Relaxed surfaces of Y5Si4 (Pnma)

Miller indices refer to the conventional cell with roughly a = 7.5 Å, b = 14.7 Å, c = 7.8 Å. A slab's termination, or an adsorbate's site, needn't be the most stable one. Unless it was free, the lattice is the bulk crystal's, which may come from another functional.

A (100) slab (32 Si and 40 Y atoms, net moment 6.7 μB), relaxed in r2SCAN:
72
Lattice="7.6836 0 0 0 14.6568 0 0 0 30.4944" pbc="T T F"
Si 7.236 10.993 7.763
Y 1.554 8.9 8.307
Y 1.554 13.085 8.307
Y 4.049 3.664 8.749
Si 3.514 0.442 9.032
Si 3.514 6.886 9.032
Y 5.271 9.134 9.051
Y 5.271 12.851 9.051
Si 2.967 10.993 9.708
Si 6.637 3.664 9.842
Y 1.283 1.834 10.04
Y 1.283 5.494 10.04
Si 7.517 8 10.522
Y 0.073 10.993 10.533
Si 7.517 13.985 10.522
Y 5.236 1.463 11.227
Y 5.236 5.865 11.227
Si 4.734 10.993 11.365
Si 3.02 3.664 11.576
Y 2.51 8.729 11.75
Y 2.51 13.256 11.75
Si 0.225 0.605 12.547
Y 7.624 3.664 12.545
Si 0.225 6.724 12.547
Y 6.333 9.109 12.958
Y 6.333 12.876 12.958
Si 4.815 3.664 13.448
Si 0.971 10.993 13.352
Y 2.479 1.798 13.848
Y 2.479 5.53 13.848
Si 4.05 7.944 14.193
Y 3.752 10.993 14.167
Si 4.05 14.041 14.193
Y 6.269 1.453 14.985
Y 6.269 5.875 14.985
Si 6.88 10.993 15.155
Si 0.804 3.664 15.339
Y 1.415 8.782 15.509
Y 1.415 13.204 15.509
Si 3.633 0.615 16.302
Y 3.932 3.664 16.328
Si 3.633 6.713 16.302
Y 5.204 9.127 16.647
Y 5.204 12.858 16.647
Si 2.868 10.993 17.047
Si 6.712 3.664 17.142
Y 1.351 1.78 17.537
Y 1.351 5.548 17.537
Si 7.459 7.933 17.947
Y 0.06 10.993 17.95
Si 7.459 14.052 17.947
Y 5.173 1.4 18.745
Y 5.173 5.928 18.745
Si 4.664 10.993 18.918
Si 2.949 3.664 19.129
Y 2.448 8.792 19.268
Y 2.448 13.193 19.268
Si 0.166 0.671 19.973
Y 7.611 3.664 19.961
Si 0.166 6.657 19.973
Y 6.4 9.163 20.455
Y 6.4 12.823 20.455
Si 1.047 10.993 20.652
Si 4.716 3.664 20.787
Y 2.413 1.805 21.444
Y 2.413 5.523 21.444
Si 4.17 7.771 21.463
Si 4.17 14.214 21.463
Y 3.634 10.993 21.745
Y 6.13 1.572 22.188
Y 6.13 5.757 22.188
Si 0.448 3.664 22.732

A (010) slab (16 Si and 20 Y atoms, net moment 2.3 μB), relaxed in r2SCAN:
36
Lattice="7.4683 0 0 0 7.6836 0 0 0 28.7381" pbc="T T F"
Si 6.459 0.004 7.791
Si 2.724 3.837 7.791
Y 4.066 1.405 8.61
Y 0.331 2.437 8.61
Y 5.091 5.26 8.648
Y 1.356 6.265 8.648
Y 6.426 0.042 10.677
Si 1.832 0.924 10.736
Si 5.567 2.917 10.736
Y 2.692 3.8 10.677
Si 7.314 4.693 10.666
Si 3.58 6.833 10.666
Y 5.131 5.228 12.582
Y 1.397 6.297 12.582
Y 3.991 1.405 12.89
Y 0.257 2.437 12.89
Si 2.681 4.045 13.775
Si 6.415 7.481 13.775
Si 1.054 0.203 14.964
Si 4.788 3.639 14.964
Y 7.211 5.247 15.848
Y 3.477 6.279 15.848
Y 6.071 1.386 16.156
Y 2.337 2.455 16.156
Si 1.902 4.766 18.002
Si 5.636 6.759 18.002
Si 3.889 0.851 18.072
Si 0.154 2.991 18.072
Y 4.776 3.884 18.061
Y 1.042 7.642 18.061
Y 6.112 1.418 20.09
Y 2.378 2.424 20.09
Y 7.137 5.247 20.128
Y 3.403 6.279 20.128
Si 4.744 3.846 20.947
Si 1.01 7.679 20.947

A (101) slab (32 Si and 40 Y atoms, net moment 11.8 μB), relaxed in r2SCAN:
72
Lattice="10.7151 0 0 0 14.6568 0 0 0 26.9101" pbc="T T F"
Si 2.004 3.664 7.831
Y 10.638 1.923 8.74
Y 10.638 5.405 8.74
Si 8.31 3.664 8.873
Y 3.778 1.643 9.026
Y 3.778 5.685 9.026
Si 5.881 3.664 9.058
Y 8.577 8.712 9.548
Y 8.577 13.273 9.548
Y 0.53 10.993 9.729
Y 5.892 10.993 9.8
Si 5.734 8.014 9.922
Si 5.734 13.972 9.922
Si 0.683 7.942 10.018
Si 0.683 14.043 10.018
Si 1.886 3.664 10.267
Y 7.175 1.744 10.769
Y 7.175 5.584 10.769
Y 3.213 9.108 10.841
Y 3.213 12.877 10.841
Si 9.767 0.678 11.336
Si 9.767 6.651 11.336
Si 8.559 10.993 11.355
Y 4.485 3.664 11.624
Y 9.913 3.664 11.581
Si 4.615 0.557 11.759
Si 4.615 6.772 11.759
Y 1.786 1.41 12.331
Y 1.786 5.919 12.331
Y 10.534 9.1 12.632
Y 10.534 12.885 12.632
Y 6.675 8.876 12.657
Si 2.046 10.993 12.709
Si 4.604 10.993 12.695
Y 6.675 13.109 12.657
Si 7.33 3.664 13.046
Si 8.59 10.993 13.864
Si 0.601 3.664 14.215
Si 3.16 3.664 14.201
Y 9.245 1.547 14.254
Y 5.387 1.771 14.278
Y 5.387 5.557 14.278
Y 9.245 5.781 14.254
Y 3.419 8.738 14.579
Y 3.419 13.247 14.579
Si 0.591 7.885 15.151
Si 0.591 14.1 15.151
Y 0.72 10.993 15.287
Y 6.007 10.993 15.329
Si 7.361 3.664 15.555
Si 6.153 8.006 15.574
Si 6.153 13.979 15.574
Y 1.992 1.78 16.069
Y 1.992 5.549 16.069
Y 8.745 9.073 16.141
Y 8.745 12.912 16.141
Si 3.32 10.993 16.643
Si 4.522 0.614 16.892
Si 4.522 6.715 16.892
Si 10.186 0.685 16.988
Si 10.186 6.643 16.988
Y 10.028 3.664 17.111
Y 4.675 3.664 17.182
Y 7.344 1.384 17.362
Y 7.344 5.945 17.362
Y 1.427 8.972 17.884
Si 10.039 10.993 17.852
Y 1.427 13.014 17.884
Si 7.61 10.993 18.037
Y 5.282 9.251 18.17
Y 5.282 12.734 18.17
Si 3.201 10.993 19.079

A (121) slab (48 Si and 60 Y atoms, net moment 31.2 μB), relaxed in r2SCAN:
108
Lattice="10.7151 0 0 -0.3044 18.1533 0 0 0 29.4061" pbc="T T F"
Y 6.028 0.595 7.606
Y 8.698 2.692 8.619
Y 6.541 15.51 8.729
Y 10.259 15.768 8.752
Si 8.236 17.943 8.808
Y 4.465 8.822 8.896
Si 5.728 3.004 9.202
Y 3.149 1.545 9.321
Si 0.789 3.237 9.532
Y 1.473 10.673 9.513
Y 10.522 5.923 9.829
Si 4.334 17.152 9.78
Y 3.615 5.364 9.858
Si 1.901 17.026 9.93
Si 1.998 7.885 10.017
Si 0.294 13.264 10.144
Si 5.8 13.052 10.217
Y 3.073 14.224 10.204
Si 4.123 11.312 10.415
Y 10.673 0.612 10.766
Si 8.347 16.537 10.819
Si 8.218 7.356 10.925
Y 6.709 0.808 11.042
Si 5.76 7.324 10.989
Y 6.979 10.171 10.986
Si 9.817 11.299 11.039
Si 9.759 3.375 11.242
Y 7.122 4.635 11.241
Si 4.591 3.016 11.414
Y 8.372 13.669 11.398
Si 1.816 6.473 12.046
Y 10.527 8.77 11.995
Y 0.433 15.628 11.988
Y 5.722 15.647 11.954
Y 1.791 3.431 12.448
Y 3.612 9.008 12.371
Y 3.138 17.891 12.626
Y 1.257 12.304 12.843
Y 4.992 12.515 12.992
Y 4.439 5.673 13.131
Si 3.065 14.825 13.132
Y 9.879 5.664 13.159
Si 0.571 0.036 13.606
Y 7.166 7.652 13.64
Y 8.447 16.691 13.735
Si 5.916 18.003 13.855
Y 9.199 2.292 14.026
Y 5.364 2.581 14.137
Y 8.662 11.15 14.249
Si 7.295 14.006 14.155
Si 9.801 14.032 14.161
Si 7.315 4.778 14.265
Si 5.802 10.106 14.293
Si 0.719 9.905 14.572
Si 9.692 8.248 14.835
Si 4.609 8.047 15.113
Si 3.096 13.375 15.141
Si 0.61 4.121 15.245
Y 1.749 7.004 15.157
Si 3.116 4.148 15.251
Y 5.047 15.572 15.269
Y 1.211 15.862 15.38
Si 4.495 0.15 15.551
Y 1.964 1.462 15.671
Y 3.245 10.502 15.766
Si 9.84 18.118 15.801
Y 0.531 12.489 16.247
Si 7.346 3.329 16.274
Y 5.972 12.48 16.275
Y 5.419 5.638 16.414
Y 9.154 5.849 16.563
Y 7.273 0.262 16.781
Y 6.799 9.145 17.035
Y 8.62 14.723 16.958
Y 9.978 2.525 17.418
Y -0.116 9.384 17.411
Si 8.595 11.681 17.361
Y 4.689 2.506 17.452
Y 2.039 4.484 18.008
Si 5.82 15.137 17.992
Y 3.289 13.519 18.165
Si 0.652 14.778 18.164
Si 0.594 6.854 18.367
Y 3.432 7.982 18.42
Si 4.651 10.829 18.417
Y 3.702 17.345 18.364
Si 2.193 10.798 18.481
Si 2.063 1.617 18.587
Y -0.262 17.542 18.64
Si 6.288 6.841 18.991
Y 7.338 3.93 19.202
Si 4.61 5.101 19.189
Si 10.116 4.889 19.262
Si 8.413 10.268 19.39
Si 8.51 1.127 19.476
Y 6.796 12.79 19.548
Si 6.076 1.001 19.626
Y -0.112 12.23 19.577
Y 8.937 7.48 19.893
Si 9.622 14.917 19.874
Y 7.262 16.608 20.085
Si 4.683 15.15 20.204
Y 5.946 9.331 20.51
Si 2.175 0.211 20.599
Y 0.151 2.386 20.654
Y 3.869 2.643 20.677
Y 1.712 15.461 20.787
Y 4.383 17.559 21.801
